Relaxed structures: I4/mmm In(101) on P6/mmm YbSi2(11-21)

7 cells of In(101) on 2 of YbSi2(11-21), with [10-1] along [2-1-1-3]; the film is strained by +1.1% and −4.7% in the plane and +3.3% along its normal. The learned potential PET-MAD placed the film on the substrate, for up to three pairs of terminations. DFT then relaxed up to 6 Å on each side of the interface, with the rest of the substrate held and the rest of the film rigid, and the same atoms of each slab alone.

The interface (35 In, 28 Si and 14 Yb atoms), relaxed in r2SCAN+rVV10:
77
Lattice="5.7908 0 0 -2.4821 11.0989 0 0 0 38.4" pbc="T T F"
Yb 1.028 0.768 6.663
Yb 2.683 6.317 6.663
Si 3.922 0.095 7.264
Si 1.206 3.731 7.259
Si -0.215 5.644 7.264
Si 2.86 9.281 7.259
Yb 4.133 3.08 8.251
Yb -0.003 8.629 8.251
Si 2.663 0.529 9.205
Si 1.275 2.4 9.204
Si 4.318 6.078 9.205
Si 2.929 7.95 9.204
Yb 1.359 5.328 10.089
Yb 3.013 10.878 10.089
Si -0.15 2.76 10.999
Si 4.26 4.616 11.003
Si 1.505 8.309 10.999
Si 0.123 10.165 11.003
Yb 2.758 2.055 11.924
Yb -1.379 7.605 11.924
Si -0.138 1.336 12.826
Si 2.895 5.036 12.826
Si 1.517 6.885 12.826
Si -1.241 10.585 12.826
Yb -0.029 4.287 13.661
Yb 1.618 9.843 13.671
Si 0.026 7.238 14.546
Si 4.157 1.642 14.571
Si 2.913 3.599 14.627
Si -1.266 9.167 14.64
Yb 2.963 6.565 15.444
Yb 1.3 1.017 15.476
Si 1.365 3.949 16.306
Si 0.15 5.916 16.439
Si 3 9.482 16.354
Si 4.278 0.37 16.532
Yb 4.353 3.276 17.223
Yb 0.162 8.791 17.25
Si 4.356 6.159 18.144
Si 2.647 0.649 18.219
Si 2.938 8.04 18.198
Si 1.497 2.71 18.255
In -1.812 10.214 19.548
In 2.938 4.401 20.001
In 0.221 6.189 20.331
In 4.188 0.671 20.456
In -0.054 3.159 20.529
In 3.069 7.341 21.105
In 0.471 9.109 21.093
In 2.16 2.884 22.705
In 4.941 1.366 23.456
In -0.716 4.451 23.474
In -0.486 10.984 23.452
In -0.603 7.565 23.602
In 2.445 9.303 23.555
In 2.17 5.836 23.698
In 0.923 1.173 26.308
In 3.877 2.758 26.308
In 1.041 4.344 26.308
In 3.995 5.929 26.308
In 1.159 7.515 26.308
In -1.677 9.101 26.308
In 1.277 10.686 26.308
In 2.816 1.175 29.028
In -0.021 2.76 29.028
In 2.934 4.346 29.028
In 0.097 5.931 29.028
In 3.052 7.517 29.028
In 0.215 9.102 29.028
In 3.17 10.688 29.028
In 4.691 1.195 31.784
In 1.855 2.78 31.784
In 4.81 4.366 31.784
In 1.973 5.951 31.784
In -0.863 7.537 31.784
In 2.091 9.123 31.784
In -0.745 10.708 31.784

The slab of P6/mmm YbSi2(11-21) alone (28 Si and 14 Yb atoms), relaxed in r2SCAN+rVV10:
42
Lattice="5.7908 0 0 -2.4821 11.0989 0 0 0 25.6" pbc="T T F"
Yb 1.028 0.768 6.99
Yb 2.683 6.317 6.99
Si 3.922 0.095 7.591
Si 1.206 3.731 7.586
Si -0.215 5.644 7.591
Si 2.86 9.281 7.586
Yb 4.133 3.08 8.578
Yb -0.003 8.629 8.578
Si 2.663 0.529 9.532
Si 1.275 2.4 9.531
Si 4.318 6.078 9.532
Si 2.929 7.95 9.531
Yb 1.359 5.328 10.416
Yb 3.013 10.878 10.416
Si -0.15 2.76 11.326
Si 4.26 4.616 11.329
Si 1.505 8.309 11.326
Si 0.123 10.165 11.329
Yb 2.758 2.055 12.251
Yb -1.379 7.605 12.251
Si -0.138 1.336 13.153
Si 2.895 5.036 13.153
Si 1.517 6.885 13.153
Si -1.241 10.585 13.153
Yb -0.027 4.289 13.994
Yb 1.627 9.839 13.994
Si 4.232 1.697 14.929
Si 2.838 3.567 14.932
Si 0.096 7.247 14.93
Si -1.3 9.115 14.931
Yb 1.328 0.984 15.739
Yb 2.983 6.533 15.739
Si 4.23 0.304 16.798
Si 1.485 3.952 16.786
Si 0.096 5.855 16.799
Si 3.143 9.505 16.789
Yb 4.32 3.222 17.643
Yb 0.185 8.772 17.643
Si 2.656 0.543 18.489
Si 1.279 2.384 18.492
Si 4.311 6.093 18.489
Si 2.932 7.932 18.491

The strained slab of I4/mmm In(101) alone (35 In atoms), relaxed in r2SCAN+rVV10:
35
Lattice="5.7908 0 0 -2.4821 11.0989 0 0 0 24" pbc="T T F"
In 3.006 1.321 6.326
In 0.171 2.907 6.327
In 3.125 4.493 6.326
In 0.287 6.078 6.328
In 3.24 7.664 6.328
In 0.403 9.249 6.329
In 3.359 10.835 6.327
In 4.89 1.356 9.167
In 2.055 2.943 9.167
In -0.781 4.527 9.167
In 2.173 6.114 9.167
In -0.665 7.699 9.168
In 2.289 9.284 9.169
In -0.547 10.871 9.167
In 0.903 1.344 11.999
In 3.857 2.929 11.999
In 1.021 4.515 11.999
In 3.975 6.1 11.999
In 1.139 7.686 11.999
In -1.698 9.271 11.999
In 1.257 10.857 11.999
In 2.796 1.345 14.719
In -0.041 2.931 14.719
In 2.914 4.517 14.719
In 0.077 6.102 14.719
In 3.032 7.688 14.719
In 0.195 9.273 14.719
In 3.15 10.859 14.719
In 4.671 1.366 17.475
In 1.835 2.951 17.475
In -1.001 4.537 17.475
In 1.953 6.122 17.475
In -0.883 7.708 17.475
In 2.071 9.293 17.475
In -0.765 10.879 17.475

The interface (35 In, 28 Si and 14 Yb atoms), relaxed in r2SCAN+rVV10:
77
Lattice="5.7908 0 0 -2.4821 11.0989 0 0 0 38.4" pbc="T T F"
Si 4.074 0.158 6.638
Si 1.315 3.873 6.642
Si -0.062 5.708 6.638
Si 2.969 9.422 6.642
Yb 4.119 3.072 7.333
Yb -0.018 8.621 7.333
Si 2.587 0.467 8.386
Si 1.181 2.35 8.381
Si 4.241 6.016 8.386
Si 2.836 7.899 8.381
Yb 1.346 5.322 9.413
Yb 3 10.872 9.413
Si -0.139 2.759 10.261
Si 4.256 4.627 10.262
Si 1.515 8.308 10.261
Si 0.119 10.176 10.262
Yb 2.743 2.046 11.186
Yb -1.394 7.595 11.186
Si -0.138 1.336 12.095
Si 2.895 5.036 12.095
Si 1.517 6.885 12.095
Si -1.241 10.585 12.095
Yb 0 4.316 12.997
Yb 1.654 9.866 12.997
Si 4.187 1.665 13.842
Si 2.892 3.584 13.87
Si 0.074 7.257 13.857
Si -1.271 9.143 13.903
Yb 1.325 0.976 14.762
Yb 2.985 6.532 14.765
Si 1.404 3.888 15.622
Si 4.236 0.261 15.7
Si 0.096 5.825 15.681
Si 3.055 9.424 15.689
Yb 4.333 3.212 16.43
Yb 0.193 8.75 16.535
Si 2.754 0.541 17.482
Si 1.398 2.505 17.516
Si -1.339 6.063 17.52
Si 3.11 8.065 17.611
Yb 1.647 5.449 18.145
Yb 3.222 11.07 18.287
In 3.638 3.115 19.601
In 1.578 8.368 20.034
In 2.895 0.226 20.265
In 0.699 2.594 20.345
In -0.852 6.079 20.285
In -1.41 9.052 20.702
In 2.051 5.376 21.26
In 2.906 0.392 23.341
In 0 2.064 23.265
In 0.359 8.337 23.343
In 3.26 10.111 23.438
In 2.924 3.487 23.512
In -0.075 5.158 23.524
In 3.184 7.015 23.537
In 0.95 0.552 26.236
In 3.904 2.138 26.236
In 1.068 3.723 26.236
In 4.022 5.309 26.236
In 1.186 6.894 26.236
In -1.651 8.48 26.236
In 1.304 10.066 26.236
In 4.848 0.55 28.956
In 2.011 2.136 28.956
In -0.825 3.721 28.956
In 2.129 5.307 28.956
In -0.707 6.893 28.956
In 2.247 8.478 28.956
In -0.589 10.064 28.956
In 2.972 0.53 31.713
In 0.135 2.116 31.713
In 3.09 3.701 31.713
In 0.253 5.287 31.713
In 3.208 6.873 31.713
In 0.371 8.458 31.713
In 3.326 10.044 31.713

The slab of P6/mmm YbSi2(11-21) alone (28 Si and 14 Yb atoms), relaxed in r2SCAN+rVV10:
42
Lattice="5.7908 0 0 -2.4821 11.0989 0 0 0 25.6" pbc="T T F"
Si 4.074 0.158 6.994
Si 1.315 3.873 6.998
Si -0.062 5.708 6.994
Si 2.969 9.422 6.998
Yb 4.119 3.072 7.689
Yb -0.018 8.621 7.689
Si 2.587 0.467 8.742
Si 1.181 2.35 8.737
Si 4.241 6.016 8.742
Si 2.836 7.899 8.737
Yb 1.346 5.322 9.769
Yb 3 10.872 9.769
Si -0.139 2.759 10.617
Si 4.256 4.627 10.618
Si 1.515 8.308 10.617
Si 0.119 10.176 10.618
Yb 2.743 2.046 11.542
Yb -1.394 7.595 11.542
Si -0.138 1.336 12.452
Si 2.895 5.036 12.452
Si 1.517 6.885 12.452
Si -1.241 10.585 12.452
Yb 0 4.316 13.353
Yb 1.654 9.866 13.353
Si 4.245 1.727 14.229
Si 2.859 3.576 14.231
Si 0.109 7.277 14.229
Si -1.278 9.125 14.231
Yb 1.339 1.002 15.134
Yb 2.994 6.552 15.135
Si 4.173 0.259 16.025
Si 1.439 3.937 16.026
Si 0.037 5.808 16.025
Si 3.094 9.487 16.026
Yb 4.331 3.233 16.853
Yb 0.195 8.782 16.853
Si 1.414 2.564 17.94
Si 3.068 8.114 17.941
Si 2.865 0.634 17.951
Si -1.272 6.183 17.951
Yb 1.647 5.546 18.465
Yb 3.302 11.095 18.465
